Relaxed structures from a DFT study of In on P's site at the P core of the perfect 60° dislocation in InP (F-43m)

They can include metastable forms and reference structures, such as a clean host or a free molecule. Learned potentials proposed many of the starting structures, and made any amorphous part.

The defect in the dipole's cell (In289P287, charge +2), relaxed in r2SCAN:
576
Lattice="19.6787 -20.5315 -0.9592 23.5939 20.5315 0.4259 0 0 16.707" pbc="T T T"
P 25.764 -0.477 -0.324
P 23.934 -3.852 -0.036
In 19.045 -2.972 -0.028
In 26.348 -2.994 -0.037
P 21.71 -7.257 0.143
In 24.119 -6.413 0.109
P 16.683 -3.858 0.08
P 31.576 -3.571 0.099
P 21.517 -17.534 0.198
In 23.968 -16.662 0.194
P 24.138 -14.098 0.223
In 26.583 -13.272 0.238
P 26.644 -10.685 0.204
In 21.777 -9.818 0.208
In 29.075 -9.805 0.233
P 29.089 -7.194 0.152
In 16.896 -6.407 0.232
In 31.517 -6.226 0.201
In 16.81 -16.676 0.255
P 16.95 -14.12 0.327
In 19.344 -13.238 0.256
P 19.377 -10.68 0.266
In 14.607 -9.826 0.395
P 14.527 -7.279 0.431
In 34.206 -2.892 0.404
P 12.239 -10.714 0.524
In 9.81 -6.782 0.554
P 9.72 -4.305 0.614
P 42.157 -0.464 0.573
In 37.482 0.435 0.602
P 7.375 -7.379 0.721
In 11.892 -3.102 0.696
P 35.01 -0.417 0.683
P 38.008 2.956 0.755
In 5.339 -2.948 0.873
In 33.453 4.06 0.927
In 35.859 7.297 0.877
P 33.443 6.567 0.986
P 6.051 -0.457 1.091
In 8.575 0.313 1.088
In 1.338 0.463 1.104
P 31.096 3.176 1.058
In 30.994 10.636 1.08
P 9.217 2.829 1.197
In 28.654 7.326 1.161
P 28.599 9.849 1.185
In 11.79 3.632 1.346
P 11.772 6.258 1.291
P 26.305 6.408 1.297
In 14.194 7.218 1.344
P 14.207 9.827 1.272
P 21.481 9.81 1.337
In 16.646 10.677 1.332
In 23.879 10.688 1.295
P 23.94 13.246 1.327
P 16.724 13.258 1.328
In 26.331 14.144 1.269
In 26.449 3.866 1.357
P 19.117 6.389 1.393
In 21.523 7.25 1.371
In 19.171 14.095 1.361
P 19.405 16.657 1.425
P 26.531 16.697 1.358
In 21.863 17.549 1.426
P 16.863 2.96 1.481
P 24.108 2.95 1.478
In 19.279 3.828 1.492
P 14.875 -0.522 1.721
P 29.322 -0.425 1.724
In 17.269 0.42 1.704
In 24.533 0.421 1.73
P 22.165 -0.468 1.757
In 22.665 -2.994 2.027
In 31.427 0.852 2.017
P 20.275 -3.849 2.072
P 27.681 -3.808 2.085
In 30.122 -2.898 2.127
P 25.375 -7.251 2.208
In 20.487 -6.402 2.224
In 27.797 -6.385 2.224
In 15.485 -3.016 2.163
P 10.349 -1.223 2.171
P 17.939 -17.564 2.333
In 20.355 -16.654 2.29
P 20.523 -14.097 2.338
In 22.938 -13.232 2.309
P 22.991 -10.667 2.296
P 30.277 -10.719 2.336
In 25.414 -9.825 2.283
P 18.102 -7.266 2.312
P 32.73 -7.16 2.313
In 15.802 -13.225 2.422
In 18.185 -9.818 2.356
P 15.8 -10.682 2.465
In 13.326 -6.492 2.542
In 35.203 -6.385 2.453
P 35.394 -3.808 2.499
In 11.04 -9.922 2.631
P 13.2 -3.946 2.649
In 37.912 -2.99 2.556
P 10.981 -7.405 2.69
In 8.813 -3.253 2.727
P 38.578 -0.484 2.683
In 41.029 0.436 2.663
In 6.281 -6.456 2.829
In 34.055 0.68 2.809
P 6.401 -3.913 2.921
In 36.954 3.919 2.854
P 37.015 6.447 2.948
P 34.562 3.162 2.994
In 32.258 7.362 3.091
P 2.518 -0.431 3.173
In 5.009 0.446 3.217
P 5.488 2.987 3.237
In 29.92 4.038 3.161
P 29.868 6.546 3.238
P 32.21 9.877 3.158
In 7.988 3.775 3.264
P 8.113 6.359 3.29
In 27.441 10.717 3.288
In 13.005 10.752 3.344
P 27.479 13.258 3.339
P 15.463 6.388 3.449
In 10.565 7.201 3.359
In 25.115 7.276 3.39
P 17.866 9.819 3.424
P 25.065 9.827 3.375
In 20.288 10.672 3.428
P 20.367 13.237 3.444
In 22.782 14.118 3.427
P 13.154 2.901 3.475
P 27.649 3.004 3.451
In 15.592 3.814 3.543
P 22.736 6.393 3.462
In 17.89 7.247 3.473
P 23.026 16.675 3.501
In 25.45 17.591 3.473
P 20.521 2.966 3.6
In 22.904 3.84 3.554
In 13.56 0.371 3.732
P 18.544 -0.457 3.815
In 20.926 0.427 3.809
In 28.082 0.494 3.775
P 25.763 -0.476 3.852
P 23.934 -3.851 4.138
In 19.058 -2.977 4.145
In 26.347 -2.994 4.138
P 11.201 -0.679 4.103
P 21.71 -7.254 4.317
P 29.089 -7.191 4.33
In 24.119 -6.412 4.284
P 16.706 -3.876 4.255
P 31.575 -3.57 4.276
P 21.523 -17.529 4.369
In 16.807 -16.671 4.427
In 23.974 -16.652 4.36
P 24.139 -14.089 4.396
In 26.585 -13.264 4.409
In 19.342 -13.233 4.43
P 19.375 -10.676 4.439
P 26.645 -10.679 4.379
In 21.776 -9.815 4.381
In 29.076 -9.801 4.412
In 16.903 -6.423 4.404
In 31.517 -6.224 4.378
P 16.949 -14.117 4.498
In 14.62 -9.855 4.572
P 14.544 -7.319 4.597
In 34.202 -2.891 4.578
P 12.243 -10.718 4.695
In 11.986 -3.083 4.746
P 42.171 -0.458 4.738
In 9.787 -6.594 4.789
In 37.473 0.438 4.771
P 7.388 -7.333 4.915
P 9.711 -4.084 4.918
P 35.003 -0.416 4.857
P 38.007 2.957 4.928
In 5.449 -2.914 5.043
In 33.452 4.058 5.105
In 35.858 7.294 5.051
P 6.386 -0.466 5.189
In 1.358 0.463 5.25
P 31.096 3.174 5.236
P 33.442 6.565 5.163
In 28.66 7.345 5.339
In 31.009 10.676 5.262
In 9.077 0.379 5.385
P 9.294 2.933 5.357
P 14.216 9.847 5.449
P 28.614 9.871 5.365
In 26.36 14.16 5.443
In 11.838 3.71 5.529
In 26.452 3.874 5.533
P 11.792 6.315 5.472
P 26.312 6.418 5.474
In 14.215 7.244 5.524
In 21.53 7.258 5.549
P 21.491 9.818 5.514
In 16.655 10.687 5.507
In 23.889 10.698 5.471
P 16.73 13.267 5.503
P 23.964 13.258 5.501
In 19.177 14.101 5.534
P 26.616 16.713 5.525
P 19.123 6.397 5.571
P 19.411 16.662 5.596
In 21.87 17.555 5.592
P 16.872 2.97 5.662
P 24.111 2.956 5.654
In 19.285 3.837 5.672
P 14.924 -0.528 5.797
P 22.166 -0.466 5.927
P 29.325 -0.424 5.9
In 17.288 0.429 5.86
In 24.533 0.425 5.905
P 20.283 -3.85 6.249
In 22.67 -2.992 6.203
In 31.43 0.852 6.199
P 27.68 -3.807 6.263
In 15.501 -3.015 6.325
In 30.122 -2.898 6.304
P 25.373 -7.248 6.385
In 20.49 -6.403 6.401
In 27.796 -6.384 6.402
P 17.936 -17.558 6.506
In 20.352 -16.647 6.455
P 20.52 -14.09 6.513
In 22.935 -13.224 6.48
P 22.988 -10.661 6.472
P 30.278 -10.712 6.517
In 18.19 -9.822 6.535
In 25.412 -9.822 6.459
P 18.106 -7.271 6.49
P 32.729 -7.157 6.49
In 15.808 -13.239 6.602
P 15.81 -10.699 6.644
In 35.202 -6.384 6.628
In 13.347 -6.496 6.694
P 13.22 -3.963 6.742
P 35.39 -3.807 6.672
In 37.907 -2.989 6.723
In 11.04 -9.912 6.788
P 10.995 -7.395 6.846
P 38.568 -0.483 6.849
In 41.013 0.443 6.814
In 6.269 -6.445 7.025
In 34.058 0.678 6.99
In 36.955 3.915 7.031
In 8.756 -3.182 7.094
P 37.017 6.442 7.121
P 6.361 -3.903 7.156
P 34.563 3.159 7.17
P 2.571 -0.432 7.291
In 5.096 0.433 7.255
In 29.921 4.041 7.336
In 32.259 7.367 7.266
P 32.214 9.882 7.332
P 5.511 2.985 7.386
In 8.002 3.793 7.442
P 29.869 6.55 7.413
P 8.117 6.375 7.46
In 10.569 7.21 7.548
In 27.441 10.72 7.467
In 13.006 10.756 7.523
P 27.472 13.26 7.527
P 9.594 -0.767 7.583
P 13.158 2.859 7.632
P 27.65 3.006 7.627
P 15.463 6.384 7.627
P 22.738 6.395 7.64
In 25.117 7.279 7.567
P 17.867 9.819 7.6
P 25.065 9.829 7.554
In 20.289 10.674 7.603
P 20.37 13.239 7.616
In 22.787 14.12 7.594
In 25.467 17.596 7.609
In 15.579 3.806 7.722
In 22.907 3.842 7.731
In 17.889 7.247 7.652
P 23.038 16.677 7.66
In 13.617 0.296 7.799
P 20.524 2.968 7.778
In 28.085 0.495 7.95
P 18.549 -0.455 7.981
P 25.768 -0.476 8.024
In 20.929 0.428 7.981
P 23.933 -3.852 8.317
In 19.062 -2.975 8.319
In 26.347 -2.994 8.316
P 16.712 -3.874 8.429
P 21.525 -17.532 8.526
In 23.977 -16.655 8.509
P 21.707 -7.255 8.498
P 29.089 -7.19 8.509
In 24.118 -6.413 8.463
P 31.576 -3.569 8.454
In 16.811 -16.673 8.608
P 24.138 -14.09 8.561
In 26.581 -13.259 8.581
In 19.343 -13.236 8.612
P 19.374 -10.678 8.623
P 26.643 -10.675 8.555
In 21.776 -9.816 8.563
In 29.075 -9.8 8.593
In 16.907 -6.42 8.58
In 31.517 -6.223 8.556
P 16.948 -14.116 8.687
In 14.624 -9.865 8.744
P 11.477 -0.676 8.702
P 14.554 -7.333 8.757
In 34.206 -2.892 8.757
P 12.242 -10.72 8.854
In 12.083 -3.126 8.863
P 42.153 -0.462 8.878
In 9.816 -6.651 8.968
P 35.012 -0.418 9.036
In 37.484 0.433 8.951
P 7.401 -7.342 9.09
P 9.816 -4.158 9.123
P 38.011 2.954 9.104
In 35.857 7.293 9.22
In 5.326 -2.936 9.255
In 1.331 0.467 9.345
In 33.452 4.056 9.28
P 33.442 6.563 9.336
P 31.097 3.171 9.411
In 31.009 10.67 9.437
P 6.038 -0.447 9.451
In 8.533 0.432 9.537
In 28.661 7.342 9.515
P 28.613 9.868 9.542
P 9.219 2.915 9.557
P 11.779 6.261 9.644
P 14.209 9.832 9.624
In 23.881 10.691 9.648
In 26.331 14.146 9.625
In 11.801 3.625 9.681
In 26.454 3.874 9.71
P 19.121 6.394 9.749
P 26.312 6.418 9.651
In 14.195 7.223 9.695
In 21.527 7.255 9.725
P 21.484 9.814 9.691
In 16.647 10.679 9.681
P 23.941 13.248 9.681
P 16.724 13.26 9.677
In 19.17 14.097 9.704
P 26.524 16.698 9.713
In 21.858 17.551 9.742
P 16.871 2.964 9.837
P 24.113 2.955 9.831
In 19.283 3.834 9.849
P 19.401 16.659 9.762
P 14.953 -0.539 9.967
In 17.306 0.422 10.037
P 22.178 -0.466 10.096
P 29.323 -0.424 10.078
In 24.542 0.425 10.078
P 20.276 -3.848 10.431
P 27.679 -3.807 10.441
In 22.666 -2.994 10.382
In 31.431 0.849 10.376
In 15.54 -3.007 10.518
In 30.122 -2.898 10.482
In 20.362 -16.665 10.629
In 25.412 -9.827 10.64
P 25.372 -7.252 10.564
In 20.485 -6.401 10.582
In 27.795 -6.384 10.58
P 17.944 -17.568 10.682
P 20.525 -14.105 10.689
In 22.941 -13.238 10.658
P 22.989 -10.671 10.65
P 30.277 -10.729 10.693
In 18.183 -9.817 10.716
P 18.099 -7.264 10.676
P 32.729 -7.163 10.667
In 15.804 -13.221 10.788
P 15.796 -10.675 10.841
In 35.202 -6.388 10.805
P 35.395 -3.81 10.85
In 13.373 -6.549 10.871
P 13.278 -4.027 10.883
In 37.915 -2.992 10.9
In 11.046 -9.95 10.963
P 11.017 -7.441 11.026
P 38.588 -0.488 11.027
In 41.044 0.431 10.992
In 6.265 -6.463 11.193
In 8.746 -3.211 11.209
In 34.062 0.677 11.166
In 36.958 3.913 11.205
P 6.35 -3.923 11.314
P 34.565 3.16 11.346
P 37.019 6.44 11.29
In 4.76 0.508 11.429
In 32.257 7.355 11.441
P 2.35 -0.427 11.472
In 29.92 4.033 11.512
P 32.213 9.868 11.506
P 9.459 -0.754 11.643
P 5.464 3.001 11.567
In 7.974 3.817 11.631
P 8.099 6.39 11.643
P 29.867 6.542 11.589
In 27.438 10.714 11.643
In 10.564 7.187 11.714
In 25.116 7.276 11.743
P 25.061 9.825 11.73
In 13.003 10.747 11.698
P 27.464 13.254 11.7
P 13.149 2.87 11.815
P 27.648 3.001 11.803
P 15.455 6.381 11.801
P 22.738 6.395 11.816
In 17.883 7.244 11.826
P 17.857 9.814 11.776
In 20.277 10.667 11.779
P 20.347 13.23 11.793
In 22.759 14.11 11.772
P 22.968 16.667 11.838
In 25.375 17.583 11.794
In 15.587 3.809 11.897
In 22.908 3.844 11.906
In 13.704 0.356 11.97
P 20.528 2.969 11.954
P 18.591 -0.454 12.144
In 28.08 0.492 12.129
P 25.76 -0.476 12.206
In 20.96 0.431 12.154
P 23.931 -3.852 12.495
In 19.061 -2.973 12.509
In 26.345 -2.994 12.493
In 24.116 -6.414 12.641
P 16.703 -3.862 12.641
P 31.579 -3.571 12.63
P 11.461 -0.759 12.563
P 21.513 -17.535 12.72
In 23.964 -16.659 12.708
P 26.642 -10.68 12.738
In 21.776 -9.82 12.738
P 21.706 -7.258 12.675
P 29.09 -7.195 12.684
In 31.517 -6.226 12.732
In 16.814 -16.679 12.782
P 24.136 -14.095 12.75
In 26.579 -13.265 12.776
In 19.346 -13.241 12.786
P 19.374 -10.681 12.798
In 29.075 -9.807 12.766
In 16.9 -6.409 12.766
P 16.95 -14.121 12.86
In 14.615 -9.823 12.949
In 34.211 -2.892 12.933
P 12.257 -10.741 13.028
P 14.531 -7.276 12.998
In 12.069 -3.245 12.951
In 9.805 -6.698 13.123
P 42.134 -0.467 13.093
In 37.495 0.432 13.126
P 9.786 -4.202 13.24
P 35.02 -0.418 13.211
P 7.387 -7.366 13.26
P 38.011 2.957 13.283
In 5.268 -2.953 13.387
In 35.867 7.275 13.396
P 5.776 -0.43 13.53
In 8.197 0.394 13.526
In 33.453 4.056 13.457
P 33.445 6.562 13.514
In 1.303 0.469 13.609
P 31.097 3.17 13.587
In 31.005 10.648 13.611
P 9.165 2.831 13.711
In 28.657 7.332 13.691
P 28.607 9.856 13.717
P 11.765 6.236 13.823
P 26.308 6.411 13.827
P 14.201 9.82 13.801
In 23.873 10.686 13.822
In 26.312 14.136 13.794
In 11.771 3.598 13.87
In 26.451 3.867 13.886
P 19.12 6.4 13.924
In 14.185 7.208 13.873
In 21.526 7.254 13.901
P 21.477 9.812 13.867
In 16.64 10.671 13.861
P 23.924 13.242 13.853
P 16.718 13.253 13.857
In 19.163 14.091 13.888
P 26.475 16.688 13.874
In 21.844 17.546 13.947
P 16.878 2.972 14.012
P 24.109 2.951 14.007
In 19.287 3.844 14.022
P 19.391 16.653 13.951
P 15.013 -0.472 14.147
In 17.366 0.436 14.191
P 22.163 -0.466 14.291
P 29.324 -0.425 14.254
In 24.531 0.421 14.264
In 31.434 0.847 14.546
P 20.279 -3.848 14.614
P 27.68 -3.809 14.615
In 22.668 -2.992 14.561
P 25.373 -7.251 14.74
In 15.478 -2.958 14.693
In 30.123 -2.899 14.657
In 20.356 -16.661 14.82
In 22.938 -13.236 14.841
P 22.989 -10.671 14.828
In 25.411 -9.825 14.817
P 32.727 -7.166 14.844
In 20.486 -6.403 14.759
In 27.796 -6.385 14.754
P 17.939 -17.567 14.865
P 20.523 -14.102 14.87
P 30.275 -10.733 14.868
In 18.187 -9.817 14.892
P 18.1 -7.264 14.852
In 15.804 -13.229 14.959
P 15.802 -10.684 15.013
In 35.2 -6.389 14.984
P 35.392 -3.812 15.031
In 11.065 -9.969 15.129
In 13.324 -6.391 15.095
In 37.91 -2.992 15.088
In 11.384 -0.562 15.144
P 11.037 -7.461 15.172
P 13.142 -3.809 15.184
P 38.577 -0.487 15.215
In 41.028 0.433 15.196
In 8.645 -3.32 15.303
In 34.064 0.677 15.338
In 36.957 3.916 15.386
P 6.254 -3.975 15.451
P 34.564 3.16 15.524
P 37.016 6.444 15.48
P 8.974 -0.816 15.568
In 32.259 7.357 15.618
P 2.425 -0.434 15.7
In 4.876 0.473 15.728
In 29.92 4.034 15.688
P 32.221 9.872 15.684
P 5.465 2.988 15.762
In 7.975 3.76 15.803
P 8.104 6.348 15.825
P 29.869 6.543 15.765
In 27.422 10.692 15.816
In 29.824 14.023 15.785
In 10.557 7.182 15.89
In 25.108 7.265 15.919
P 25.047 9.812 15.904
In 13.001 10.743 15.875
P 27.432 13.228 15.87
P 13.146 2.833 16.012
P 27.648 3.002 15.981
P 15.452 6.376 15.978
P 22.73 6.385 15.992
In 17.881 7.241 16.004
P 17.857 9.812 15.955
In 20.279 10.666 15.958
P 20.353 13.23 15.974
In 22.767 14.11 15.955
P 22.99 16.667 16.028
In 25.404 17.584 15.994
P 20.519 2.962 16.129
In 15.575 3.8 16.068
In 22.902 3.833 16.084
In 13.757 0.29 16.24
In 20.922 0.423 16.35
In 28.082 0.493 16.304
P 18.535 -0.452 16.358
